Relaxed crystal structures

Ag2CdSiTe3Se (Cm), relaxed in HSE06+D3:
{"group": "Cm", "cell": {"a": 8.533, "b": 8.668, "c": 7.443, "beta": 124.11}, "sites": [["Ag", "4b", 0, 0.2338, 0], ["Cd", "2a", 0.505, 0, 0.4803], ["Si", "2a", 0.0139, 0, 0.4788], ["Te", "2a", 0.6595, 0, 0.23], ["Te", "4b", 0.119, 0.2276, 0.7252], ["Se", "2a", 0.1243, 0, 0.2623]]}

CsDyHgTe3 (Cmcm), relaxed in HSE06+D3:
{"group": "Cmcm", "cell": {"a": 4.397, "b": 16.299, "c": 11.528}, "sites": [["Cs", "4c", 0, 0.2496, 0.25], ["Dy", "4a", 0, 0, 0], ["Hg", "4c", 0, 0.5446, 0.25], ["Te", "4c", 0, 0.9329, 0.25], ["Te", "8f", 0, 0.3712, 0.5416]]}

Ag2HgGeTe3Se (Cm), relaxed in HSE06+D3:
{"group": "Cm", "cell": {"a": 8.63, "b": 8.723, "c": 7.459, "beta": 124.46}, "sites": [["Ag", "4b", 0, 0.2295, 0], ["Hg", "2a", 0.5503, 0, 0.4878], ["Ge", "2a", 0.0324, 0, 0.4735], ["Te", "2a", 0.6682, 0, 0.21], ["Te", "4b", 0.1239, 0.2324, 0.7278], ["Se", "2a", 0.1541, 0, 0.26]]}

Rb2CdSnTe4 (I-42m), relaxed in HSE06+D3:
{"group": "I-42m", "cell": {"a": 8.606, "c": 7.279}, "sites": [["Rb", "4c", 0, 0.5, 0], ["Cd", "2a", 0, 0, 0], ["Sn", "2b", 0, 0, 0.5], ["Te", "8i", 0.175, 0.175, 0.2606]]}

AgIn3Sb2Te2 (Fmm2), relaxed in HSE06+D3:
{"group": "Fmm2", "cell": {"a": 9.087, "b": 9.156, "c": 12.691}, "sites": [["Ag", "4a", 0, 0, 0], ["In", "4a", 0, 0, 0.479], ["In", "8b", 0.25, 0.25, 0.2515], ["Te", "8d", 0.2535, 0, 0.1179], ["Sb", "8c", 0, 0.2371, 0.8746]]}
